Relaxed structures: Ti5Ge3 on CdZnTe2(110)

The contact is strained to fit the semiconductor's face, in one or more orientations, and the learned potential PET-MAD chose the terminations. DFT then relaxed each cell, with the semiconductor's middle held.

A periodic cell with two interfaces (Cd19Ge32Te39Ti58Zn17), relaxed in r2SCAN:
165
Lattice="4.4678 6.3763 0 -8.9355 6.3763 0 -1.1825 -0.7055 45.6317" pbc="T T T"
Zn -8.935 6.376 1.117
Zn -4.468 6.376 1.117
Zn 0 6.376 1.117
Te -6.702 7.841 1.117
Te -2.234 7.841 1.117
Te 2.234 7.841 1.117
Cd -2.234 3.188 3.351
Te -4.468 4.912 3.351
Te 0 4.912 3.351
Cd -6.702 9.565 3.351
Cd -2.234 9.564 3.351
Te -4.468 11.288 3.351
Te -2.234 1.465 5.585
Zn -8.935 6.376 5.585
Zn -4.468 6.376 5.585
Zn 0 6.376 5.585
Te -6.702 7.841 5.585
Te -2.234 7.841 5.585
Cd -2.04 3.3 7.71
Te -4.472 4.733 7.666
Te -4.518 11.13 7.702
Cd -2.288 9.436 7.92
Cd -6.841 9.521 7.883
Te 0.07 5.11 7.951
Zn -4.478 6.535 9.492
Zn -9.071 6.358 9.73
Te -1.994 1.736 10.007
Te -6.756 7.646 10.019
Zn 0.168 6.702 10.199
Te -2.397 7.859 10.241
Te 3.176 4.955 12.382
Cd -3.608 8.933 12.728
Cd -0.856 1.86 12.802
Te 0.42 7.261 12.831
Cd -6.773 8.15 12.831
Te -2.139 4.82 13.024
Te -5.636 5.106 13.031
Ti 0.619 4.402 13.259
Ti 2.338 6.529 14.806
Ti -5.491 9.825 14.834
Ti -1.101 6.573 14.951
Ti -2.1 9.86 14.972
Ti 0.673 1.947 15.246
Ti -3.803 5.026 15.259
Ti -6.028 6.646 15.308
Ti -1.546 3.453 15.373
Ge -8.496 5.539 15.611
Ge -3.588 7.725 15.592
Ge 0.888 4.573 15.733
Ge 0.43 8.707 15.674
Ge -1.291 1.36 17.068
Ge -5.762 4.616 17.134
Ge -6.325 8.681 17.093
Ge -1.846 5.447 17.152
Ti 2.921 5.037 17.421
Ti 0.661 6.658 17.425
Ti -1.59 8.22 17.435
Ti -3.804 9.794 17.393
Ti -3.242 3.438 18.036
Ti 0.06 3.398 18.004
Ti -7.694 6.632 17.992
Ti -4.374 6.621 18.011
Ti -1.65 0.923 19.568
Ti -6.107 4.101 19.596
Ge 1.249 5.095 19.573
Ti -1.53 5.976 19.607
Ge 0.06 8.143 19.596
Ge -3.222 8.295 19.588
Ti -5.966 9.13 19.576
Ge -4.394 11.333 19.574
Ti -3.221 3.441 21.186
Ti 0.078 3.407 21.17
Ti -7.701 6.641 21.175
Ti -4.391 6.603 21.18
Ti 2.89 5.023 21.712
Ti 0.66 6.617 21.737
Ti -1.582 8.211 21.73
Ti -3.814 9.809 21.736
Ge -1.327 1.376 22.067
Ge -5.796 4.569 22.08
Ge -1.82 5.477 22.083
Ge -6.294 8.668 22.07
Ge -4.061 2.29 23.489
Ge 0.903 4.564 23.468
Ge -8.526 5.483 23.472
Ge -3.565 7.757 23.489
Ti 0.654 1.835 23.831
Ti -1.58 3.425 23.815
Ti -3.808 5.024 23.837
Ti -6.042 6.619 23.819
Ti -0.998 6.632 24.383
Ti 2.302 6.598 24.368
Ti -5.464 9.829 24.372
Ti -2.154 9.789 24.379
Ge -1.01 1.904 25.969
Ti -3.764 2.753 25.988
Ti 0.583 4.084 25.951
Ge -2.164 4.942 25.978
Ge -5.439 5.089 25.972
Ti -8.207 5.955 25.959
Ti -3.858 7.296 25.987
Ge -6.632 8.144 25.964
Ti 2.284 6.587 27.528
Ti -1.009 6.661 27.528
Ti -5.46 9.849 27.518
Ti -2.165 9.792 27.539
Ti 0.631 1.826 28.101
Ti -3.783 5.037 28.142
Ti -6.047 6.594 28.112
Ti -1.603 3.413 28.156
Ge 0.873 4.566 28.43
Ge -8.538 5.479 28.433
Ge -4.101 2.29 28.49
Ge -3.577 7.805 28.49
Ge -5.777 4.51 29.844
Ge -6.234 8.668 29.776
Ge -1.36 1.298 29.891
Ge -1.784 5.539 29.895
Ti 2.85 4.973 30.148
Ti 0.635 6.6 30.241
Ti -3.835 9.901 30.29
Ti -1.595 8.227 30.367
Ti -7.673 6.666 30.646
Ti 0.118 3.347 30.663
Ti -3.23 3.43 30.748
Ti -4.431 6.691 30.73
Ti -6.119 8.953 32.245
Zn -6.261 5.27 32.341
Te 1.316 5.03 32.474
Te 0.144 8.103 32.544
Te -3.419 8.454 32.654
Cd -4.512 11.398 32.686
Zn -1.391 3.751 32.799
Te -3.69 5.174 32.894
Te 0.423 1.526 33.078
Te -5.534 10.61 35.525
Te -1.191 4.153 35.593
Te -5.798 4.297 35.621
Cd 1.129 2.604 35.727
Cd -3.567 2.665 35.739
Cd -3.377 8.849 35.771
Zn -5.719 5.609 37.836
Zn -1.201 5.642 37.801
Zn 3.293 5.656 37.791
Te -3.454 7.042 37.845
Te -7.891 7.137 37.821
Te 1.029 7.099 37.764
Cd -3.416 2.483 40.047
Cd 1.051 2.483 40.047
Te -5.65 4.206 40.047
Te -1.183 4.206 40.047
Cd -3.416 8.859 40.047
Te -5.65 10.583 40.047
Zn -5.65 5.671 42.281
Zn -1.183 5.671 42.281
Zn 3.285 5.671 42.281
Te -7.884 7.135 42.281
Te -3.416 7.135 42.281
Te 1.051 7.135 42.281
Cd -3.416 2.483 44.515
Cd 1.051 2.483 44.515
Te -5.65 4.206 44.515
Te -1.183 4.206 44.515
Cd -3.416 8.859 44.515
Te -5.65 10.583 44.515

A periodic cell with two interfaces (Cd25Ge48Te53Ti84Zn23), relaxed in r2SCAN:
233
Lattice="8.9355 0 0 0 12.7527 0 -3.1023 0.5284 46.9121" pbc="T T T"
Te 2.234 1.464 1.117
Te 6.702 1.464 1.117
Zn 0 6.376 1.117
Zn 4.468 6.376 1.117
Te 2.234 7.841 1.117
Te 6.702 7.841 1.117
Zn 0 12.753 1.117
Zn 4.468 12.753 1.117
Cd 2.234 3.188 3.351
Cd 6.702 3.188 3.351
Te 0 4.912 3.351
Te 4.468 4.912 3.351
Cd 2.234 9.565 3.351
Cd 6.702 9.565 3.351
Te 0 11.288 3.351
Te 4.468 11.288 3.351
Te 2.234 1.464 5.585
Te 6.702 1.464 5.585
Zn 0 6.376 5.585
Zn 4.468 6.376 5.585
Te 2.234 7.841 5.585
Te 6.702 7.841 5.585
Zn 0 12.753 5.585
Zn 4.468 12.753 5.585
Cd 2.298 3.268 7.715
Te -0.014 11.126 7.715
Cd 6.676 3.239 7.808
Te 0.011 4.948 7.829
Cd 2.315 9.505 7.846
Te 4.466 11.296 7.848
Te 4.483 4.971 7.851
Cd 6.605 9.462 7.931
Zn 0.127 0.245 9.478
Zn 0.016 6.808 9.708
Zn 4.392 0.204 9.929
Te 6.76 1.416 9.992
Te 2.209 1.671 9.978
Te 6.561 7.755 10.22
Te 2.313 7.963 10.194
Zn 4.337 6.172 10.281
Te 3.997 4.439 12.345
Te -0.259 10.547 12.639
Cd 6.211 2.071 12.675
Cd 2.635 9.664 12.848
Cd 1.314 3.577 12.874
Te 7.46 4.803 12.892
Te 4.521 12.121 12.887
Cd 6.484 8.524 12.996
Te 1.278 0.744 13.177
Te 1.131 6.883 13.42
Ti 5.878 3.817 14.897
Ti 5.745 0.58 15.026
Ti 2.789 4.951 14.956
Ti -0.145 9.002 14.964
Ti -0.064 12.2 15.032
Ti 7.395 6.482 15.237
Ti 2.966 8.038 15.191
Ti 4.324 10.563 15.225
Ti -0.067 4.383 15.325
Ti 2.879 12.777 15.322
Ti 1.372 2.213 15.502
Ge 3.924 2.431 15.734
Ti 5.857 8.525 15.68
Ge 7.746 1.987 15.775
Ge 4.837 6.166 15.814
Ge 1.8 10.443 15.867
Ge 6.847 10.919 15.871
Ge 0.923 6.663 16.152
Ge 6.953 4.569 17.239
Ge 1.008 0.286 17.3
Ge 1.774 4.11 17.308
Ge 4.754 12.509 17.275
Ge -1.14 8.27 17.354
Ge 3.959 8.877 17.408
Ti 5.845 2.177 17.635
Ti 4.362 4.291 17.659
Ti 2.93 6.457 17.721
Ti -0.135 10.682 17.685
Ti 7.348 12.832 17.68
Ti 1.4 8.594 17.768
Ti 2.905 1.678 18.201
Ti -0.116 2.702 18.226
Ti 5.834 6.964 18.244
Ti 5.891 10.161 18.308
Ti 2.841 11.227 18.274
Ti -0.131 5.877 18.401
Ge 7.231 1.579 19.876
Ge 4.48 2.794 19.873
Ti 2.071 4.269 19.876
Ti 6.679 4.343 19.861
Ge 4.279 5.809 19.9
Ge 1.52 7.053 19.926
Ti -0.899 8.53 19.918
Ti 3.69 8.617 19.937
Ge 1.266 10.112 19.924
Ge 7.469 11.328 19.909
Ti 5.034 12.772 19.868
Ti 0.729 12.88 19.884
Ti 2.915 1.685 21.566
Ti -0.129 2.706 21.557
Ti -0.063 5.944 21.602
Ti 5.848 6.956 21.566
Ti 5.899 10.195 21.589
Ti 2.857 11.207 21.59
Ti 5.862 2.196 22.07
Ti 4.377 4.312 22.083
Ti 2.897 6.447 22.096
Ti 1.403 8.58 22.106
Ti -0.096 10.706 22.109
Ti 7.351 12.828 22.092
Ge 0.993 0.315 22.469
Ge 1.8 4.077 22.464
Ge 6.95 4.558 22.456
Ge -1.178 8.34 22.487
Ge 3.982 8.814 22.492
Ge 4.777 12.589 22.467
Ge -1.185 1.958 23.942
Ge 3.973 2.434 23.942
Ge 4.783 6.207 23.942
Ge 1.003 6.691 23.951
Ge 1.801 10.462 23.971
Ge 6.952 10.945 23.967
Ti 1.395 2.193 24.324
Ti -0.092 4.321 24.323
Ti -1.578 6.449 24.32
Ti 5.867 8.577 24.343
Ti 4.378 10.706 24.334
Ti 2.885 12.828 24.337
Ti 5.89 3.817 24.834
Ti 2.862 4.83 24.843
Ti 5.83 0.582 24.855
Ti 2.92 8.063 24.859
Ti -0.119 9.082 24.854
Ti -0.062 12.322 24.85
Ge 1.508 0.676 26.535
Ti -0.904 2.158 26.521
Ti 3.692 2.23 26.518
Ge 1.298 3.696 26.514
Ge -1.476 4.94 26.506
Ti 5.051 6.417 26.519
Ti 0.721 6.484 26.515
Ge -1.693 7.965 26.529
Ge 4.486 9.206 26.526
Ge 4.254 12.208 26.531
Ti 2.057 10.661 26.565
Ti 6.684 10.745 26.553
Ti 5.859 3.81 28.12
Ti 2.89 8.061 28.134
Ti 5.851 0.587 28.157
Ti 2.868 4.84 28.17
Ti -0.102 9.096 28.173
Ti -0.073 12.305 28.195
Ti 1.377 2.182 28.724
Ti -0.08 4.322 28.686
Ti -1.581 6.439 28.716
Ti 5.845 8.587 28.742
Ti 4.374 10.705 28.737
Ti 2.891 12.816 28.773
Ge -1.202 1.978 29.08
Ge 3.946 2.456 29.086
Ge 4.787 6.216 29.086
Ge 1.008 6.691 29.058
Ge 6.972 10.942 29.14
Ge 1.782 10.441 29.17
Ge -1.999 4.547 30.535
Ge -1.169 8.333 30.506
Ge 1.809 4.036 30.593
Ge 3.927 8.805 30.558
Ge 4.804 12.588 30.6
Ge 0.986 13.044 30.573
Ti 5.809 2.259 30.893
Ti 4.357 4.371 30.949
Ti 2.895 6.408 30.925
Ti 1.397 8.476 31.02
Ti -1.587 12.875 30.963
Ti -0.103 10.672 31.158
Ti -0.012 5.928 31.342
Ti -0.175 2.691 31.445
Ti 5.934 10.175 31.448
Ti 2.994 1.689 31.5
Ti 5.816 6.95 31.502
Ti 2.814 11.165 31.526
Zn -1.075 8.583 33.046
Zn 0.737 12.938 33.101
Zn -2.041 1.69 33.202
Te 4.618 3.156 33.355
Te -1.687 11.691 33.443
Te 1.391 9.59 33.494
Te -1.341 6.025 33.65
Cd 1.845 6.357 33.629
Te 5.182 8.677 33.652
Te 3.267 12.669 33.712
Te 0.234 2.602 34.193
Te 1.46 5.634 36.649
Te 5.868 5.536 36.794
Te 1.231 11.932 36.838
Cd -0.789 3.923 36.9
Te 5.73 12.001 36.855
Cd 3.645 4.049 37.311
Cd 3.498 10.507 37.41
Cd -1.012 10.488 37.464
Te -0.894 2.065 39.039
Zn 1.411 6.897 39.03
Zn 1.264 0.507 39.077
Zn 5.811 0.557 39.099
Te 3.527 1.972 39.116
Zn 5.865 6.796 39.056
Te -0.862 8.299 39.123
Te 3.643 8.33 39.106
Cd -0.868 3.717 41.327
Cd 3.599 3.717 41.327
Te 1.365 5.44 41.327
Te 5.833 5.44 41.327
Cd -0.868 10.093 41.327
Cd 3.599 10.093 41.327
Te 1.365 11.816 41.327
Te 5.833 11.816 41.327
Zn 1.365 0.528 43.561
Zn 5.833 0.528 43.561
Te -0.868 1.993 43.561
Te 3.599 1.993 43.561
Zn 1.365 6.905 43.561
Zn 5.833 6.905 43.561
Te -0.868 8.369 43.561
Te 3.599 8.369 43.561
Cd -0.868 3.717 45.795
Cd 3.599 3.717 45.795
Te 1.365 5.44 45.795
Te 5.833 5.44 45.795
Cd -0.868 10.093 45.795
Cd 3.599 10.093 45.795
Te 1.365 11.816 45.795
Te 5.833 11.816 45.795
